Relaxed structures from a DFT study of a Si vacancy near the interface of Si3N4 on Si(001)

They can include metastable forms and reference structures, such as a clean host or a free molecule. Learned potentials proposed many of the starting structures, and made any amorphous part.

A periodic cell (H36N144Si325), relaxed in HSE06:
505
Lattice="11.5491 11.5491 0 -11.5491 11.5491 0 0.5542 0.4135 28.1478" pbc="T T T"
Si -4.991 8.942 0.036
Si 6.555 8.936 0.041
H -4.348 14.113 -0.002
N 6.873 15.078 0.043
N -0.133 5.003 0.121
N -5.005 10.63 0.127
N 6.549 10.624 0.136
N -4.684 15.08 0.05
N -0.14 16.555 0.122
H 0.098 5.977 0.272
H 0.089 17.529 0.269
N -7.506 15.498 0.478
N 4.047 15.492 0.474
N -7.4 11.767 0.581
N 4.159 11.764 0.587
Si -1.84 11.997 0.807
Si 9.705 11.982 0.858
Si -1.619 4.545 0.994
Si -1.828 8.466 0.965
Si -1.631 16.096 0.989
Si -1.839 20.011 0.977
Si 2.491 3.464 1.16
Si 2.493 15.009 1.152
Si 5.649 15.348 1.221
Si -5.907 15.353 1.23
Si -9.005 11.521 1.252
Si 2.552 11.511 1.25
Si 2.824 7.712 1.372
Si -5.912 11.409 1.419
Si 5.645 11.402 1.428
Si 2.82 19.27 1.359
Si -6.334 7.829 1.562
Si 5.217 7.824 1.573
Si -1.592 13.915 2.222
Si -1.565 2.374 2.268
Si 2.135 5.653 2.381
Si -1.766 6.381 2.39
Si 2.127 17.205 2.358
Si -1.789 17.932 2.393
Si -5.657 5.804 2.519
Si -1.907 10.195 2.486
Si 9.604 10.164 2.538
Si -5.665 17.35 2.541
Si -9.39 9.637 2.594
Si 2.18 9.628 2.61
Si -5.57 13.468 2.595
Si 5.998 13.461 2.584
Si -9.272 13.361 2.728
Si 2.273 13.351 2.711
Si -5.833 9.675 2.938
Si 5.714 9.667 2.955
Si 0.197 6.059 3.736
Si -3.521 13.703 3.734
Si 8.037 13.692 3.747
Si 0.182 17.608 3.709
Si -3.666 6.037 3.781
Si 0.108 9.883 3.78
Si 0.2 13.706 3.78
Si -3.683 17.589 3.811
Si 0.096 21.438 3.79
Si 0.242 2.198 3.857
Si 3.97 5.762 3.929
Si -3.717 9.834 3.947
Si 3.971 17.315 3.895
Si 7.791 9.784 4.036
Si -7.407 13.493 4.094
Si 4.152 13.47 4.064
Si -7.709 9.733 4.23
Si 3.853 9.708 4.265
Si -3.602 4.067 5.132
Si -3.612 15.616 5.141
Si 0.19 15.66 5.112
Si 0.17 0.239 5.215
Si 0.262 4.176 5.225
Si -3.704 7.877 5.242
Si 0.159 7.931 5.167
Si -3.647 11.8 5.216
Si 0.158 11.788 5.184
Si 7.888 11.793 5.25
Si 0.148 19.477 5.156
Si 4.058 15.47 5.308
Si 3.94 19.244 5.323
Si 3.936 7.671 5.383
Si 7.763 7.801 5.37
Si -7.487 15.487 5.368
Si -7.541 11.666 5.505
Si 4.005 11.665 5.505
Si -1.7 4.064 6.54
Si -1.707 15.594 6.52
Si -5.625 7.814 6.601
Si -1.753 7.865 6.557
Si -1.739 11.725 6.596
Si 9.81 11.725 6.616
Si -5.506 15.534 6.609
Si 2.071 15.6 6.564
Si 6.032 15.555 6.57
Si -1.763 19.392 6.576
Si 2.011 19.414 6.62
Si 2.006 7.883 6.661
Si -5.52 11.679 6.667
Si 6.005 11.689 6.704
Si -9.528 11.789 6.702
Si 2 11.799 6.67
Si 2.174 4.195 6.761
Si 5.814 7.649 6.817
Si -1.723 2.15 7.93
Si -1.731 5.963 7.938
Si -1.724 13.689 7.918
Si -1.743 17.476 7.939
Si 2.076 2.199 8.011
Si -5.577 5.91 7.962
Si -5.581 9.725 7.975
Si 5.933 9.698 8.001
Si -9.489 9.793 7.979
Si -1.756 9.773 7.952
Si 2.033 9.836 7.952
Si 9.79 9.761 7.963
Si -5.533 13.619 7.957
Si 2.043 13.728 7.986
Si 5.983 13.665 7.988
Si 2.05 17.498 7.963
Si 2.201 6.185 8.264
Si -5.745 17.198 8.273
Si -3.657 5.945 9.319
Si -3.673 9.73 9.342
Si 7.861 9.715 9.345
Si -7.533 9.785 9.302
Si 3.961 9.766 9.288
Si -7.479 13.715 9.269
Si -3.618 13.679 9.319
Si 0.145 13.705 9.35
Si 4.011 13.696 9.293
Si 7.918 13.689 9.321
Si -3.661 17.434 9.332
Si 0.156 17.481 9.344
Si 4.009 17.507 9.287
Si 0.159 2.17 9.353
Si 0.153 5.99 9.365
Si 0.148 9.763 9.352
Si 0.157 21.303 9.354
Si 4.288 4.266 10.347
Si 3.747 7.69 10.428
Si -3.651 11.719 10.605
Si 0.16 11.736 10.628
Si 3.999 11.723 10.593
Si 7.886 11.717 10.6
Si 11.72 11.738 10.623
Si -7.516 11.75 10.591
Si -3.642 4.06 10.713
Si 0.215 4.096 10.726
Si -3.707 7.815 10.744
Si 7.825 7.779 10.721
Si -3.586 15.578 10.742
Si 0.197 15.611 10.745
Si 4.018 15.617 10.678
Si 0.151 19.371 10.744
Si 3.997 19.402 10.694
Si 0.098 7.855 10.775
Si 2.287 4.199 11.886
Si 5.759 7.726 11.915
Si -9.432 11.778 11.94
Si -5.592 11.761 11.918
Si 5.937 11.751 11.906
Si -1.751 11.672 11.973
Si 9.798 11.674 11.958
Si 2.095 11.766 11.955
Si -5.583 15.629 11.989
Si 5.935 15.626 12.037
Si -1.714 4.08 12.081
Si -5.656 7.825 12.1
Si -1.809 7.799 12.132
Si 2.065 7.847 12.085
Si -1.695 15.607 12.114
Si 2.135 15.634 12.095
Si -1.791 19.327 12.097
Si 2.099 19.39 12.112
Si 2.217 2.2 13.232
Si 5.906 9.788 13.169
Si 9.779 9.755 13.338
Si -5.578 9.865 13.277
Si 2.063 9.865 13.311
Si -1.726 13.6 13.281
Si 9.823 13.616 13.252
Si -5.664 13.676 13.281
Si 5.887 13.661 13.3
Si 2.07 21.422 13.313
Si -1.771 9.769 13.37
Si 2.152 13.66 13.353
Si 2.156 5.938 13.534
Si 5.864 5.905 13.5
Si -1.751 5.918 13.591
Si -1.746 17.469 13.59
Si 2.139 17.49 13.595
Si 5.88 17.454 13.556
Si 0.236 2.073 14.518
Si 4.037 10.007 14.542
Si -3.696 13.585 14.512
Si 7.863 13.572 14.51
Si 7.81 9.706 14.609
Si -7.511 10.023 14.562
Si 0.192 13.571 14.602
Si -3.699 9.748 14.688
Si 0.155 9.775 14.705
Si 0.152 21.334 14.691
Si 4.034 13.739 14.783
Si -7.517 13.761 14.754
Si -3.74 5.845 14.92
Si 0.229 5.915 14.947
Si -3.755 17.402 14.885
Si 0.212 17.481 14.981
Si 4.024 5.925 15.072
Si 4.024 17.472 15.107
Si -3.709 11.739 15.915
Si 7.83 11.703 15.875
Si -7.435 8.22 15.964
Si 4.114 8.213 15.952
Si 0.098 11.721 16.017
Si 11.674 11.757 15.957
Si 0.178 3.793 16.075
Si -3.777 7.87 16.148
Si 7.765 7.866 16.12
Si -7.539 11.845 16.098
Si 4.017 11.818 16.105
Si -3.693 15.3 16.065
Si 0.173 15.346 16.095
Si 7.859 15.284 16.07
Si 0.299 7.968 16.224
Si 0.288 19.54 16.233
Si -7.551 15.364 16.546
Si 3.998 15.352 16.566
H -1.912 9.801 17.105
H 9.606 9.808 17.099
Si 9.694 12.216 17.219
Si -1.75 3.146 17.257
Si -1.797 8.311 17.294
Si -1.865 12.236 17.268
Si -1.754 14.711 17.271
Si -1.813 19.868 17.285
Si 5.902 8.525 17.442
Si 2.357 8.677 17.384
Si -5.528 11.718 17.374
Si 6.031 11.699 17.371
Si -9.553 11.795 17.376
Si 1.996 11.783 17.389
Si 2.352 20.233 17.385
Si -5.649 8.537 17.454
Si -5.382 14.773 17.639
Si 6.169 14.759 17.642
Si 1.817 3.315 17.715
Si 1.815 14.859 17.728
N 6.088 10.127 18.149
N -5.475 10.144 18.153
N 2.119 10.243 18.246
N -9.437 10.255 18.238
N 6.28 13.094 18.449
N 1.635 1.646 18.456
N 2.772 7.433 18.537
N -5.277 13.11 18.451
N 1.636 13.189 18.467
N 2.77 18.987 18.538
N -5.905 7.391 18.735
N 5.647 7.377 18.723
H -5.168 6.697 18.815
H 6.375 6.673 18.792
N -1.735 3.979 18.855
N 1.343 4.52 18.933
H 0.042 7.197 18.877
H -4.741 10.109 18.869
H 6.824 10.087 18.862
N -1.739 15.543 18.865
N -4.896 15.885 18.94
N 6.655 15.877 18.937
N 1.343 16.07 18.94
H 0.04 18.747 18.877
N 4.022 5.098 19.429
Si 4.177 6.832 19.401
N -0.402 9.886 19.422
Si 9.947 11.147 19.353
Si -1.604 11.15 19.382
N 4.023 16.651 19.431
Si 4.174 18.386 19.405
N -0.403 21.429 19.408
Si 1.361 7.335 19.528
Si 1.359 18.888 19.529
Si -1.71 8.712 19.607
Si -1.715 20.262 19.601
Si -3.313 4.058 19.659
Si -0.211 4.236 19.748
Si -3.317 15.617 19.666
Si 1.259 10.149 19.779
Si -0.213 15.79 19.755
Si 1.255 21.702 19.773
Si 0.798 1.367 20.023
Si 0.798 12.914 20.035
N -2.777 10.073 20.112
N 8.775 10.079 20.105
N -0.86 12.414 20.202
N 10.686 12.42 20.163
Si -5.131 13.249 20.212
Si 6.421 13.243 20.211
Si -6.173 15.854 20.186
Si 5.378 15.854 20.184
Si 2.475 4.895 20.256
Si 2.476 16.448 20.26
H -1.478 13.191 20.401
H 10.066 13.195 20.362
N 1.642 8.731 20.54
N 1.641 20.286 20.538
N 0.516 2.918 20.649
N -3.72 14.177 20.609
N 7.834 14.169 20.606
N -6.438 14.261 20.705
N 5.115 14.259 20.703
N 0.513 14.469 20.652
N 1.745 6.333 20.807
N -9.945 11.539 20.792
N 1.612 11.536 20.795
N 1.744 17.887 20.809
H -7.543 10.246 20.886
H 4.014 10.244 20.889
N -2.237 7.762 20.98
H -5.402 8.687 21.03
H 6.154 8.691 21.03
N -2.234 19.316 20.98
N -3.144 5.044 21.073
N -3.146 16.601 21.079
N 4.156 7.17 21.176
N 4.153 18.721 21.18
N -0.593 5.054 21.258
N -0.593 16.607 21.265
Si 2.58 7.72 21.523
N -5.548 12.123 21.505
N 6.005 12.123 21.509
Si 2.577 19.275 21.525
H -5.019 5.791 21.599
Si -3.18 9.223 21.592
Si 8.375 9.23 21.59
H -5.022 17.342 21.599
Si -1.944 6.148 21.677
N -4.907 9.241 21.725
N 6.648 9.245 21.726
N -5.763 16.657 21.659
N 5.786 16.659 21.657
Si -1.943 17.702 21.681
N 3.096 4.379 21.807
N 3.096 15.93 21.808
N -7.549 10.409 21.892
N 4.007 10.408 21.895
Si -0.292 3.476 22.035
Si -0.292 15.029 22.039
Si -3.234 15.14 21.987
Si 8.318 15.135 21.983
Si 4.288 5.703 22.206
Si -8.89 11.482 22.225
Si 2.666 11.481 22.225
Si -6.656 13.348 22.159
Si 4.899 13.349 22.161
Si 4.288 17.254 22.206
Si -5.835 10.585 22.291
Si 5.72 10.586 22.296
N -1.754 2.759 22.369
N -8.371 13.13 22.358
N 3.183 13.13 22.36
N -1.757 14.314 22.371
H 0.054 8.74 22.477
H 0.052 20.287 22.48
Si 2.512 3.111 22.83
H -0.523 11.572 22.813
H 11.031 11.56 22.824
Si 2.514 14.661 22.832
N -0.235 7.955 23.047
N 2.415 8.08 23.11
N -0.238 19.503 23.05
N 2.41 19.632 23.113
N 0.829 3.047 23.213
N -2.567 9.543 23.224
N 8.984 9.547 23.227
N 0.831 14.596 23.215
N -2.263 6.42 23.41
N -2.266 17.972 23.414
N -3.537 15.358 23.698
N 8.015 15.357 23.694
Si -1.726 8.085 23.822
N -9.455 10.849 23.801
N 2.097 10.848 23.797
N -0.656 11.532 23.821
N 10.895 11.528 23.831
N -6.105 13.576 23.821
N 5.448 13.575 23.825
Si -1.727 19.636 23.827
N 4.224 5.941 23.914
Si 1.114 7.428 23.935
N -3.319 12.494 23.871
N 8.233 12.494 23.875
Si -2.43 13.962 23.898
Si 9.121 13.961 23.897
N 4.226 17.491 23.915
Si 1.111 18.978 23.94
N -5.484 10.82 24.004
N 6.069 10.821 24.01
N 1.37 5.788 24.108
N 1.371 17.339 24.111
Si -2.316 11.08 24.185
Si 9.234 11.08 24.193
H 4.43 7.93 24.252
Si 2.668 9.258 24.305
H 4.425 19.477 24.252
Si 2.665 20.809 24.308
N 3.085 3.521 24.375
N 3.087 15.071 24.376
Si -3.149 5.323 24.475
H 0.613 5.277 24.549
Si -4.955 12.428 24.451
Si 6.599 12.428 24.459
Si -3.153 16.873 24.477
H 0.615 16.826 24.553
N -7.252 8.834 24.692
N 4.299 8.836 24.692
Si 0.453 2.751 24.84
Si 2.837 5.195 24.752
Si 0.805 11.547 24.776
Si 0.452 14.301 24.842
Si 2.839 16.745 24.753
Si 0.804 23.095 24.787
N -4.502 6.286 24.894
N -4.505 17.837 24.894
Si 5.494 5.634 25.021
Si 5.496 17.184 25.021
N -1.255 2.526 25.063
N -1.256 14.075 25.062
Si -7.083 14.334 25.073
Si 4.469 14.334 25.075
N 1.405 8.446 25.316
Si -5.988 9.77 25.287
Si 5.563 9.771 25.291
N 1.401 19.999 25.32
N 1.301 1.49 25.542
N -1.449 8.403 25.546
N 1.303 13.038 25.54
N -1.451 19.954 25.552
N -6.317 15.683 25.793
N 5.233 15.684 25.793
N 0.408 4.084 25.913
N -2.743 10.831 25.859
N 8.81 10.833 25.868
N 0.405 15.635 25.913
N -2.427 4.887 26.012
N -2.432 16.435 26.013
N 0.348 10.721 26.148
N -4.972 12.549 26.194
N 6.588 12.551 26.205
N 0.345 22.273 26.165
Si -1.235 3.725 26.251
N -4.564 8.832 26.286
N 6.984 8.832 26.29
Si 0.114 9.046 26.252
N -7.62 13.27 26.321
N 3.934 13.27 26.324
Si -1.238 15.275 26.251
Si 0.111 20.596 26.262
Si -4.775 7.065 26.447
Si 6.77 7.066 26.447
Si -2.728 9.22 26.356
Si 8.82 9.221 26.362
N 2.819 5.329 26.494
N -6.79 10.57 26.53
N 4.763 10.572 26.534
N 2.819 16.878 26.496
N 5.194 6.511 26.566
N 5.197 18.06 26.567
H -7.511 10.03 26.987
H 4.035 10.038 26.985
Si -3.55 11.928 27.039
Si -6.508 12.173 27.009
Si 5.049 12.174 27.015
Si -9.237 13.262 26.953
Si 2.316 13.259 26.951
Si 4.444 5.056 27.076
Si 8.009 11.928 27.056
Si 4.446 16.605 27.075
Si 1.428 4.564 27.173
Si 1.424 16.114 27.174
H -1.307 3.237 27.63
H -1.303 14.79 27.631
Si -2.958 5.08 27.684
N -3.757 6.578 27.697
Si -2.966 16.628 27.683
N -3.763 18.126 27.698
Si 0.45 11.073 27.828
Si 0.445 22.618 27.848
N 9.044 12.849 27.945
N -2.517 12.861 27.913
N 2.073 14.725 27.948
N 2.075 3.177 27.953
N 0.05 9.251 28.018
N -9.52 11.888 28.015
N 2.039 11.878 28.009
N 0.044 20.797 28.032
H -3.165 7.311 28.075
H 2.992 8.304 28.091
N -2.707 8.993 28.065
N 8.839 8.99 28.069
H 7.766 14.525 28.142
H -3.167 18.858 28.073
H 2.993 19.865 28.077
